Relaxed structures from a DFT study of a C dangling bond (backed by three Si) near the interface of SiO2 on the polar faces of 4H-SiC

They can include metastable forms and reference structures, such as a clean host or a free molecule. Learned potentials proposed many of the starting structures, and made any amorphous part.

A reaction's end (C91H8O63Si120, charge +1, net moment 1 μB), relaxed in r2SCAN:
282
Lattice="11.0972 0 0 -0.4268 11.089 0 -0.8096 0.6209 25.9901" pbc="T T T"
C 4.063 4.633 0.496
C 4.946 1.631 0.64
C 3.166 7.624 0.619
C 10.867 0.099 0.733
C 7.96 1.053 0.741
C 10.025 3.066 0.717
C 0.952 5.286 0.726
C 6.153 6.867 0.689
C 8.273 9.035 0.691
C 2.32 10.555 0.744
C 7.035 3.895 0.77
C 9.182 6.089 0.789
C 0.187 8.287 0.791
C 5.302 9.817 0.771
C 1.906 2.374 0.935
Si 3.659 2.901 1.231
Si 2.759 5.852 1.159
Si 5.736 5.139 1.293
Si 7.844 7.334 1.345
Si 4.874 8.086 1.328
Si 1.898 8.815 1.34
Si 7.026 10.315 1.273
Si 1.469 0.633 1.383
Si 6.594 2.183 1.362
Si 8.72 4.367 1.374
Si -0.229 6.593 1.431
Si 9.983 9.489 1.369
Si 4.035 11.043 1.357
Si 9.666 1.326 1.453
Si 0.688 3.603 1.506
C 2.749 5.84 3.117
C 6.598 2.156 3.236
C 3.629 2.9 3.173
C 8.746 4.358 3.239
C 5.731 5.114 3.19
C 7.877 7.322 3.224
C 4.879 8.075 3.21
C 1.907 8.804 3.226
C 10.003 9.523 3.246
C 7.036 10.316 3.184
C 4.036 11.037 3.234
C 1.471 0.659 3.267
C 9.615 1.402 3.286
C 0.62 3.614 3.323
C -0.221 6.575 3.28
Si 2.365 4.132 3.849
Si 4.451 6.345 3.825
Si 6.591 8.572 3.838
Si 6.171 0.43 3.864
Si 3.191 1.176 3.864
Si 0.215 1.881 3.936
Si 8.303 2.635 3.881
Si 5.319 3.392 3.854
Si 10.438 4.862 3.911
Si 7.438 5.6 3.852
Si 1.5 7.073 3.853
Si 9.581 7.809 3.888
Si 3.608 9.307 3.867
Si 0.621 10.017 3.887
Si 8.73 10.755 3.887
C 5.318 3.383 5.746
C 2.35 4.127 5.745
C 7.447 5.596 5.738
C 4.456 6.345 5.725
C 1.496 7.073 5.745
C 6.593 8.567 5.732
C 6.172 0.419 5.75
C 3.187 1.173 5.761
C 0.202 1.895 5.798
C 8.305 2.633 5.758
C 10.442 4.855 5.776
C 9.587 7.811 5.766
C 3.61 9.305 5.757
C 0.624 10.028 5.775
C 8.729 10.762 5.765
Si 1.486 0.666 6.414
Si 9.581 1.397 6.394
Si 6.591 2.138 6.382
Si 3.619 2.892 6.399
Si 0.642 3.63 6.392
Si 8.728 4.362 6.381
Si 5.733 5.114 6.367
Si 2.767 5.849 6.394
Si -0.214 6.584 6.382
Si 7.868 7.329 6.367
Si 4.888 8.069 6.377
Si 1.912 8.798 6.397
Si 10.012 9.535 6.403
Si 7.019 10.28 6.397
Si 4.04 11.026 6.398
C 5.73 5.115 8.246
C 7.865 7.334 8.239
C 1.482 0.672 8.296
C 9.579 1.394 8.261
C 6.586 2.129 8.261
C 3.618 2.887 8.291
C 0.647 3.63 8.263
C 8.733 4.359 8.251
C 2.763 5.845 8.285
C -0.21 6.585 8.252
C 4.89 8.066 8.268
C 1.91 8.799 8.282
C 10.013 9.539 8.283
C 7.019 10.282 8.285
C 4.038 11.023 8.289
Si 6.995 3.86 8.848
Si 9.165 6.117 8.837
Si 7.877 0.92 8.925
Si 4.887 1.653 8.949
Si 1.913 2.403 8.936
Si 10.041 3.109 8.862
Si 4.037 4.611 8.929
Si 1.056 5.35 8.922
Si 6.167 6.834 8.899
Si 3.192 7.569 8.928
Si 0.2 8.305 8.912
Si 8.299 9.048 8.912
Si 5.313 9.786 8.93
Si 2.335 10.525 8.926
Si -0.661 11.268 8.918
C 10.053 3.097 10.72
C 6.987 3.85 10.696
C 9.164 6.121 10.684
C 7.881 0.924 10.833
C 1.91 2.411 10.838
C 4.04 4.612 10.832
C 1.054 5.345 10.829
C 6.169 6.832 10.793
C 3.195 7.57 10.83
C 0.195 8.298 10.799
C 8.298 9.047 10.804
C 5.313 9.785 10.832
C 2.329 10.526 10.81
C -0.666 11.276 10.807
C 4.883 1.652 10.874
Si 8.734 4.356 11.118
Si 1.474 0.677 11.424
Si 5.774 5.094 11.405
Si -0.256 6.563 11.413
Si 7.884 7.301 11.404
Si 1.898 8.801 11.433
Si 10.015 9.545 11.412
Si 9.589 1.428 11.467
Si 6.608 2.165 11.465
Si 3.604 2.903 11.513
Si 0.606 3.624 11.471
Si 2.767 5.846 11.47
Si 4.904 8.062 11.478
Si 7.023 10.281 11.454
Si 4.024 10.999 11.491
C 8.74 4.34 12.841
C 1.478 0.678 13.279
C 5.817 5.081 13.285
C -0.284 6.535 13.313
C 7.902 7.272 13.3
C 1.879 8.797 13.306
C 10.017 9.56 13.28
C 7.022 10.28 13.341
C 9.586 1.454 13.444
C 6.621 2.176 13.396
C 0.566 3.627 13.423
C 2.784 5.859 13.375
C 4.921 8.055 13.42
C 4.02 10.98 13.409
C 3.585 2.921 13.473
Si 7.637 5.44 13.817
Si 8.357 2.88 13.9
Si 10.196 4.794 13.87
Si 4.555 6.298 13.942
Si 1.422 7.074 13.914
Si 9.598 7.817 13.867
Si 0.619 10.046 13.902
Si 8.73 10.779 13.947
Si 6.169 0.427 13.977
Si 3.166 1.147 13.976
Si 0.228 1.875 14.009
Si 5.349 3.412 13.978
Si 6.664 8.528 13.982
Si 3.557 9.216 14.047
Si 2.249 4.194 14.058
C 8.72 4.409 15.166
H 1.259 7.149 15.361
O 9.541 7.951 15.498
O 0.673 10.213 15.549
O 6.045 0.426 15.592
O 2.962 1.027 15.609
O 5.51 3.618 15.611
O 4.791 6.158 15.572
O 6.991 8.568 15.615
O 8.736 10.525 15.58
O 0.433 1.661 15.67
O 1.995 4.473 15.675
O 3.323 8.939 15.663
Si 8.489 9.014 16.15
Si 1.536 0.546 16.237
H 8.7 4.451 16.252
Si 5.184 4.907 16.539
H 10.405 1.741 17.104
Si 2.399 5.124 17.114
O 2.438 6.74 17.111
Si 3.079 8.235 17.12
Si 6.22 0.736 17.153
O 7.444 1.779 17.309
O 3.88 4.56 17.43
O 6.276 5.269 17.671
O 8.76 8.965 17.718
O 4.887 1.436 17.77
O 4.546 8.162 17.782
O 1.228 11.502 17.839
O 6.089 10.394 17.87
O 10.012 1.516 17.96
O 2.095 9.098 18.078
O 1.5 4.566 18.342
Si 8.601 2.145 18.375
O 8.723 3.766 18.514
Si 5.582 9.052 18.63
O 8.953 6.477 18.694
Si 8.393 7.981 18.942
Si 1.479 10.319 18.945
O 6.782 8.054 19.051
Si 4.562 2.2 19.166
O 2.997 2.583 19.299
Si 5.883 5.027 19.266
O 5.493 3.47 19.435
Si 8.701 5.072 19.474
Si 1.884 3.683 19.658
H 4.833 5.92 19.744
O 0.062 10.013 19.654
O 8.147 1.445 19.768
O 4.846 9.537 19.971
O 7.234 5.223 20.143
O 0.528 2.975 20.203
O 2.499 10.656 20.183
O 4.968 1.148 20.32
O 9.049 8.573 20.286
O 9.804 4.864 20.634
Si 4.055 10.742 20.669
Si 10.086 9.689 20.813
O 2.427 4.63 20.893
Si 8.659 1.161 21.263
Si -0.523 3.593 21.279
O 9.243 10.98 21.315
O 9.507 2.474 21.727
O 1.059 6.694 21.759
O -0.234 9.029 22.083
O 7.345 0.937 22.214
Si 1.639 5.231 22.177
O 4.529 10.617 22.221
O 0.383 4.217 22.499
Si 0.197 7.637 22.745
Si 5.611 11.504 23.045
O 9.963 6.784 23.185
O 2.51 5.486 23.523
O 5.182 1.542 23.798
O 8.743 4.465 24.096
O 1.119 7.896 24.065
O 4.155 3.706 24.23
O 9.651 1.995 24.294
O 5.072 6.001 24.301
O 3.92 8.192 24.263
O 6.661 8.254 24.267
O 2.356 10.119 24.317
O 8.719 10.342 24.325
O 6.173 10.677 24.311
O -0.005 11.284 24.299
O 2.605 1.614 24.384
Si 9.547 5.887 24.439
Si 3.679 5.172 24.596
Si 4.077 2.206 24.738
Si 5.304 7.523 24.808
Si 2.423 8.565 24.757
Si 7.309 9.668 24.825
Si 8.629 3.064 24.919
Si 1.491 11.337 24.89
Si 9.625 11.603 24.86
O 7.309 2.164 25.312
O -0.173 5.563 25.307
O 8.538 6.792 25.331
H 6.232 4.509 25.666
H -0.64 8.859 25.686
H 4.461 10.449 25.668
H 9.955 4.021 25.935

A reaction's end (C91H8O63Si120, charge +1, net moment 1 μB), relaxed in r2SCAN:
282
Lattice="11.0972 0 0 -0.4268 11.089 0 -0.8096 0.6209 25.9901" pbc="T T T"
H 1.72 5.739 0.357
C 4.102 4.628 0.512
C 0.727 5.234 0.535
C 4.934 1.627 0.637
C 3.189 7.645 0.636
C 10.845 0.114 0.745
C 7.948 1.027 0.736
C 6.149 6.868 0.686
C 8.269 9.027 0.689
C 2.313 10.546 0.743
C 9.985 3.034 0.757
C 7.037 3.869 0.767
C 9.117 6.061 0.787
C 0.178 8.288 0.777
C 5.304 9.828 0.77
C 1.91 2.371 0.892
Si 3.65 2.884 1.234
Si 0.577 3.535 1.349
Si 5.793 5.126 1.3
Si 3.087 5.936 1.301
Si 7.834 7.333 1.349
Si 4.911 8.116 1.338
Si 1.884 8.82 1.349
Si 7.034 10.322 1.27
Si 1.454 0.636 1.372
Si 6.592 2.16 1.352
Si 8.729 4.304 1.386
Si 10.794 6.602 1.381
Si 9.976 9.505 1.363
Si 4.026 11.041 1.356
Si 9.622 1.354 1.484
C 2.767 5.839 3.128
C 6.596 2.148 3.234
C 3.632 2.893 3.164
C 0.62 3.613 3.234
C 5.743 5.111 3.194
C -0.22 6.561 3.24
C 7.875 7.319 3.227
C 4.887 8.075 3.216
C 1.905 8.803 3.225
C 10.001 9.518 3.244
C 7.036 10.311 3.187
C 4.035 11.032 3.233
C 1.469 0.658 3.258
C 9.604 1.386 3.318
C 8.737 4.351 3.253
Si 2.345 4.103 3.817
Si 1.487 7.079 3.839
Si 6.602 8.576 3.846
Si 6.172 0.426 3.864
Si 3.187 1.169 3.859
Si 0.211 1.89 3.912
Si 8.301 2.627 3.891
Si 5.323 3.382 3.852
Si 10.444 4.841 3.88
Si 7.452 5.594 3.861
Si 4.488 6.349 3.851
Si 9.584 7.803 3.877
Si 3.609 9.308 3.869
Si 0.615 10.021 3.883
Si 8.729 10.749 3.897
C 5.318 3.38 5.744
C 2.346 4.122 5.72
C 7.448 5.594 5.744
C 4.46 6.342 5.733
C 1.495 7.067 5.729
C 6.595 8.564 5.737
C 6.173 0.414 5.752
C 3.188 1.17 5.756
C 0.205 1.897 5.784
C 8.301 2.629 5.766
C 10.447 4.848 5.756
C 9.591 7.803 5.757
C 3.61 9.301 5.756
C 0.624 10.026 5.771
C 8.728 10.752 5.774
Si 1.484 0.667 6.406
Si 9.583 1.393 6.39
Si 6.591 2.134 6.385
Si 3.617 2.889 6.39
Si 0.642 3.626 6.381
Si 8.733 4.357 6.376
Si 5.739 5.106 6.372
Si 2.763 5.84 6.383
Si -0.214 6.574 6.372
Si 7.871 7.325 6.369
Si 4.89 8.07 6.382
Si 1.91 8.795 6.391
Si 10.013 9.528 6.402
Si 7.02 10.278 6.403
Si 4.041 11.024 6.397
C 8.737 4.357 8.248
C 5.732 5.111 8.247
C -0.208 6.581 8.244
C 7.868 7.332 8.239
C 1.482 0.669 8.29
C 9.582 1.391 8.258
C 6.586 2.126 8.262
C 3.617 2.886 8.284
C 0.649 3.628 8.255
C 2.763 5.841 8.276
C 4.891 8.064 8.269
C 1.91 8.794 8.277
C 10.015 9.534 8.281
C 7.019 10.28 8.289
C 4.038 11.02 8.288
Si 6.998 3.857 8.847
Si 9.167 6.113 8.835
Si 7.879 0.918 8.925
Si 4.886 1.652 8.947
Si 1.913 2.401 8.931
Si 10.044 3.106 8.858
Si 4.037 4.608 8.925
Si 1.056 5.346 8.917
Si 6.17 6.832 8.899
Si 3.192 7.565 8.924
Si 0.201 8.3 8.909
Si 8.301 9.046 8.913
Si 5.313 9.785 8.932
Si 2.335 10.522 8.922
Si -0.66 11.265 8.916
C 10.055 3.095 10.717
C 6.989 3.848 10.695
C 9.166 6.119 10.682
C 7.882 0.922 10.832
C 1.911 2.409 10.834
C 4.041 4.609 10.829
C 1.055 5.343 10.824
C 6.17 6.83 10.792
C 3.196 7.567 10.827
C 0.197 8.295 10.796
C 8.3 9.045 10.804
C 5.313 9.784 10.832
C 2.33 10.523 10.807
C -0.664 11.274 10.804
C 4.884 1.651 10.872
Si 8.737 4.354 11.117
Si 1.475 0.675 11.421
Si 5.775 5.092 11.403
Si -0.254 6.561 11.411
Si 7.886 7.299 11.404
Si 1.9 8.799 11.432
Si 10.017 9.543 11.41
Si 9.591 1.426 11.466
Si 6.61 2.163 11.464
Si 3.604 2.901 11.512
Si 0.608 3.622 11.469
Si 2.768 5.843 11.468
Si 4.905 8.06 11.477
Si 7.024 10.279 11.455
Si 4.024 10.998 11.49
C 8.742 4.338 12.84
C 1.48 0.677 13.277
C 5.818 5.08 13.282
C -0.282 6.534 13.312
C 7.904 7.271 13.299
C 1.881 8.796 13.305
C 10.02 9.559 13.278
C 7.024 10.279 13.342
C 9.588 1.452 13.442
C 6.623 2.175 13.395
C 0.569 3.626 13.422
C 2.786 5.858 13.373
C 4.923 8.054 13.418
C 4.021 10.979 13.409
C 3.586 2.92 13.473
Si 7.64 5.438 13.816
Si 8.359 2.879 13.899
Si 10.198 4.793 13.869
Si 4.557 6.298 13.94
Si 1.424 7.073 13.913
Si 9.6 7.816 13.866
Si 0.621 10.045 13.902
Si 8.732 10.778 13.946
Si 6.17 0.427 13.978
Si 3.167 1.146 13.977
Si 0.229 1.873 14.008
Si 5.351 3.411 13.978
Si 6.666 8.527 13.982
Si 3.559 9.215 14.047
Si 2.25 4.194 14.06
C 8.722 4.407 15.165
H 1.263 7.147 15.36
O 9.542 7.95 15.497
O 0.675 10.213 15.548
O 6.045 0.432 15.593
O 2.962 1.027 15.609
O 5.514 3.621 15.61
O 4.794 6.161 15.569
O 6.993 8.567 15.615
O 8.738 10.524 15.579
O 0.434 1.66 15.669
O 1.997 4.477 15.677
O 3.33 8.941 15.664
Si 1.535 0.546 16.239
Si 8.492 9.013 16.151
H 8.702 4.449 16.251
Si 5.189 4.91 16.538
H 10.402 1.746 17.106
Si 2.404 5.129 17.116
O 2.447 6.745 17.109
Si 3.083 8.242 17.125
Si 6.217 0.744 17.155
O 7.442 1.786 17.309
O 3.884 4.562 17.427
O 6.28 5.28 17.666
O 8.764 8.966 17.719
O 4.883 1.445 17.771
O 4.546 8.175 17.799
O 1.224 11.504 17.841
O 6.087 10.403 17.872
O 10.009 1.52 17.961
O 2.092 9.102 18.076
O 1.507 4.582 18.349
Si 8.598 2.149 18.38
O 8.722 3.769 18.52
Si 5.587 9.063 18.643
O 8.958 6.479 18.696
Si 8.399 7.984 18.946
Si 1.482 10.322 18.949
O 6.788 8.063 19.056
Si 4.566 2.213 19.167
O 3.006 2.609 19.314
Si 5.89 5.037 19.262
O 5.506 3.478 19.427
Si 8.705 5.076 19.48
Si 1.887 3.705 19.672
H 4.835 5.927 19.739
O 0.073 10.011 19.672
O 8.142 1.443 19.768
O 4.864 9.552 19.991
O 7.236 5.236 20.144
O 0.534 2.987 20.208
O 2.51 10.666 20.177
O 4.974 1.162 20.32
O 9.061 8.57 20.289
O 9.805 4.865 20.643
Si 4.061 10.758 20.676
Si 10.09 9.69 20.826
O 2.414 4.662 20.909
Si 8.657 1.16 21.264
Si -0.524 3.591 21.287
O 9.241 10.98 21.312
O 9.51 2.468 21.718
O 1.005 6.695 21.803
O -0.245 9.038 22.111
O 7.345 0.926 22.21
Si 1.615 5.241 22.198
O 4.511 10.65 22.236
O 0.378 4.21 22.512
Si 0.124 7.631 22.78
Si 5.611 11.528 23.053
O 9.845 6.819 23.162
O 2.496 5.516 23.543
O 5.205 1.588 23.801
O 8.618 4.439 24.049
O 1.053 7.861 24.121
O 4.096 3.706 24.238
O 6.633 8.282 24.248
O 9.717 2.044 24.3
O 5.087 5.992 24.301
O 3.886 8.145 24.261
O 2.327 10.081 24.315
O 8.694 10.383 24.325
O 6.142 10.688 24.323
O -0.021 11.26 24.317
O 2.619 1.572 24.368
Si 9.371 5.863 24.362
Si 3.685 5.187 24.587
Si 4.069 2.2 24.737
Si 5.302 7.524 24.799
Si 2.395 8.533 24.75
Si 7.294 9.692 24.822
Si 1.477 11.315 24.887
Si 9.612 11.644 24.865
Si 8.727 3.113 25.016
O -0.357 5.492 25.187
O 7.397 2.124 25.329
O 8.425 6.769 25.324
H 6.251 4.483 25.662
H -0.647 8.893 25.671
H 4.464 10.45 25.668

A reaction's end (C91H8O63Si120, charge +1, net moment 1 μB), relaxed in r2SCAN:
282
Lattice="11.0972 0 0 -0.4268 11.089 0 -0.8096 0.6209 25.9901" pbc="T T T"
C 4.058 4.641 0.494
C 4.937 1.625 0.639
C 3.171 7.651 0.62
C 10.807 0.105 0.737
C 7.953 1.042 0.721
C 0.972 5.309 0.711
C 6.159 6.856 0.69
C 8.279 9.018 0.687
C 2.309 10.6 0.69
H 3.036 0.584 0.761
C 10.008 3.054 0.773
C 7.035 3.894 0.766
C 9.191 6.077 0.801
C 0.201 8.313 0.794
C 5.338 9.788 0.76
C 1.886 2.365 0.917
Si 3.638 2.917 1.233
Si 2.749 5.858 1.167
Si 6.607 2.185 1.346
Si 5.74 5.129 1.291
Si 7.853 7.316 1.347
Si 4.888 8.069 1.331
Si 7.061 10.317 1.267
Si 1.328 0.667 1.411
Si 0.59 3.597 1.374
Si 8.739 4.327 1.383
Si -0.22 6.593 1.43
Si 1.901 8.804 1.374
Si 9.971 9.49 1.372
Si 4.171 11.026 1.393
Si 9.61 1.38 1.491
C 2.751 5.846 3.117
C 6.596 2.152 3.229
C 3.622 2.9 3.163
C 5.729 5.111 3.188
C 7.876 7.318 3.227
C 4.881 8.07 3.21
C 1.91 8.814 3.233
C 7.037 10.311 3.183
C 4.039 11.029 3.234
C 1.457 0.652 3.265
C 9.6 1.389 3.322
C 0.614 3.613 3.261
C 8.735 4.36 3.254
C -0.219 6.577 3.281
C 9.998 9.519 3.25
Si 5.316 3.39 3.848
Si 2.338 4.129 3.823
Si 4.45 6.338 3.826
Si 6.595 8.568 3.839
Si 6.186 0.432 3.87
Si 3.183 1.181 3.853
Si 0.201 1.903 3.928
Si 8.299 2.638 3.893
Si 10.441 4.85 3.895
Si 7.438 5.595 3.856
Si 1.497 7.067 3.856
Si 9.579 7.802 3.89
Si 3.615 9.298 3.876
Si 0.608 10.015 3.897
Si 8.727 10.751 3.901
C 3.183 1.17 5.749
C 5.314 3.381 5.742
C 2.343 4.126 5.73
C 7.442 5.596 5.743
C 4.454 6.343 5.725
C 1.495 7.075 5.744
C 6.591 8.566 5.733
C 6.171 0.417 5.752
C 0.201 1.898 5.793
C 8.298 2.633 5.768
C 10.442 4.852 5.768
C 9.584 7.808 5.768
C 3.609 9.304 5.759
C 0.62 10.027 5.778
C 8.725 10.755 5.776
Si 1.481 0.668 6.41
Si 9.578 1.396 6.394
Si 6.587 2.14 6.386
Si 3.613 2.893 6.39
Si 0.64 3.632 6.388
Si 8.727 4.363 6.38
Si 5.731 5.112 6.368
Si 2.764 5.845 6.388
Si -0.217 6.58 6.379
Si 7.865 7.327 6.37
Si 4.887 8.065 6.379
Si 1.909 8.797 6.4
Si 10.008 9.53 6.409
Si 7.017 10.277 6.403
Si 4.038 11.026 6.397
C 5.727 5.114 8.246
C -0.212 6.584 8.249
C 7.863 7.334 8.241
C 1.48 0.672 8.292
C 9.577 1.394 8.261
C 6.582 2.129 8.262
C 3.613 2.887 8.284
C 0.645 3.631 8.261
C 8.731 4.36 8.251
C 2.76 5.844 8.281
C 4.887 8.066 8.268
C 1.908 8.799 8.282
C 10.011 9.537 8.286
C 7.015 10.282 8.289
C 4.035 11.023 8.287
Si 6.993 3.861 8.848
Si 9.163 6.117 8.838
Si 7.875 0.92 8.926
Si 4.883 1.655 8.948
Si 1.91 2.404 8.933
Si 10.039 3.11 8.861
Si 4.034 4.61 8.926
Si 1.053 5.349 8.921
Si 6.165 6.833 8.899
Si 3.19 7.567 8.927
Si 0.198 8.303 8.912
Si 8.296 9.048 8.915
Si 5.309 9.786 8.931
Si 2.332 10.525 8.925
Si -0.664 11.269 8.918
C 10.051 3.098 10.719
C 6.985 3.851 10.696
C 9.162 6.122 10.684
C 7.878 0.925 10.832
C 1.907 2.412 10.835
C 4.038 4.612 10.83
C 1.051 5.346 10.827
C 6.166 6.832 10.793
C 3.193 7.57 10.828
C 0.193 8.298 10.799
C 8.296 9.048 10.806
C 5.309 9.786 10.831
C 2.327 10.527 10.809
C -0.668 11.277 10.806
C 4.88 1.653 10.872
Si 8.732 4.357 11.118
Si 1.472 0.678 11.422
Si 5.771 5.095 11.404
Si -0.258 6.564 11.413
Si 7.882 7.302 11.405
Si 1.897 8.802 11.433
Si 10.014 9.546 11.412
Si 9.587 1.429 11.467
Si 6.606 2.166 11.464
Si 3.601 2.904 11.512
Si 0.604 3.625 11.47
Si 2.764 5.846 11.468
Si 4.902 8.063 11.478
Si 7.02 10.282 11.454
Si 4.021 11 11.49
C 8.738 4.341 12.841
C 1.476 0.68 13.277
C 5.815 5.082 13.283
C -0.286 6.537 13.313
C 7.9 7.274 13.3
C 1.877 8.799 13.305
C 10.016 9.562 13.279
C 7.02 10.282 13.341
C 9.584 1.456 13.442
C 6.619 2.178 13.395
C 0.565 3.628 13.421
C 2.783 5.861 13.372
C 4.919 8.057 13.418
C 4.019 10.982 13.409
C 3.583 2.923 13.471
Si 7.636 5.441 13.817
Si 8.355 2.882 13.899
Si 10.195 4.796 13.87
Si 4.553 6.3 13.94
Si 1.42 7.075 13.913
Si 9.596 7.818 13.867
Si 0.618 10.048 13.902
Si 8.729 10.781 13.946
Si 6.167 0.429 13.977
Si 3.164 1.149 13.975
Si 0.226 1.877 14.008
Si 5.347 3.414 13.977
Si 6.662 8.53 13.982
Si 3.556 9.218 14.046
Si 2.247 4.197 14.056
C 8.718 4.41 15.166
H 1.26 7.15 15.36
O 9.538 7.954 15.498
O 0.672 10.217 15.548
O 6.047 0.431 15.592
O 2.961 1.032 15.606
O 5.508 3.624 15.609
O 4.788 6.163 15.569
O 6.988 8.57 15.614
O 8.733 10.528 15.579
O 0.431 1.664 15.668
O 1.993 4.48 15.673
O 3.326 8.942 15.662
Si 1.534 0.55 16.235
Si 8.487 9.017 16.15
H 8.698 4.451 16.252
Si 5.183 4.912 16.538
H 10.402 1.748 17.106
Si 2.396 5.13 17.112
O 2.439 6.747 17.11
Si 3.079 8.242 17.122
Si 6.219 0.745 17.153
O 7.444 1.785 17.311
O 3.877 4.565 17.426
O 6.273 5.28 17.667
O 8.756 8.97 17.718
O 4.884 1.449 17.762
O 4.544 8.172 17.791
O 1.228 11.51 17.837
O 6.083 10.403 17.872
O 10.011 1.525 17.963
O 2.094 9.106 18.075
O 1.495 4.574 18.337
Si 8.6 2.154 18.38
O 8.72 3.775 18.516
Si 5.58 9.062 18.637
O 8.952 6.485 18.697
Si 8.391 7.989 18.945
Si 1.478 10.327 18.943
O 6.78 8.064 19.056
Si 4.558 2.214 19.158
O 2.994 2.595 19.294
Si 5.882 5.039 19.263
O 5.49 3.482 19.428
Si 8.701 5.08 19.478
O 0.061 10.02 19.647
Si 1.88 3.695 19.656
H 4.831 5.932 19.74
O 8.144 1.455 19.772
O 4.85 9.55 19.982
O 7.231 5.234 20.142
O 0.527 2.988 20.205
O 2.498 10.668 20.18
O 4.968 1.162 20.311
O 9.049 8.583 20.286
O 9.803 4.873 20.638
Si 4.054 10.759 20.667
Si 10.088 9.699 20.81
O 2.429 4.647 20.883
Si 8.663 1.17 21.266
Si -0.523 3.604 21.288
O 9.25 10.992 21.311
O 9.511 2.48 21.728
O 1.057 6.709 21.753
O -0.226 9.044 22.078
O 7.351 0.927 22.214
Si 1.641 5.248 22.168
O 4.513 10.652 22.226
O 0.395 4.229 22.497
Si 0.191 7.647 22.742
Si 5.621 11.511 23.05
O 9.961 6.808 23.192
O 2.523 5.51 23.508
O 5.214 1.553 23.827
O 8.819 4.475 24.099
O 1.129 7.919 24.052
O 4.124 3.703 24.232
O 9.758 2.042 24.307
O 5.078 5.989 24.303
O 3.932 8.182 24.272
O 6.675 8.239 24.269
O 2.385 10.114 24.298
O 8.699 10.371 24.318
O 6.153 10.649 24.305
O -0.028 11.232 24.289
O 2.608 1.605 24.357
Si 9.59 5.889 24.456
Si 3.674 5.179 24.591
Si 4.081 2.205 24.732
Si 2.435 8.557 24.748
Si 5.321 7.508 24.809
Si 7.309 9.663 24.82
Si 1.48 11.32 24.794
Si 9.607 11.631 24.852
Si 8.792 3.133 25.031
O 7.443 2.142 25.318
O -0.097 5.667 25.277
O 8.56 6.786 25.347
H 6.254 4.502 25.661
H -0.62 8.874 25.689
H 4.495 10.44 25.658
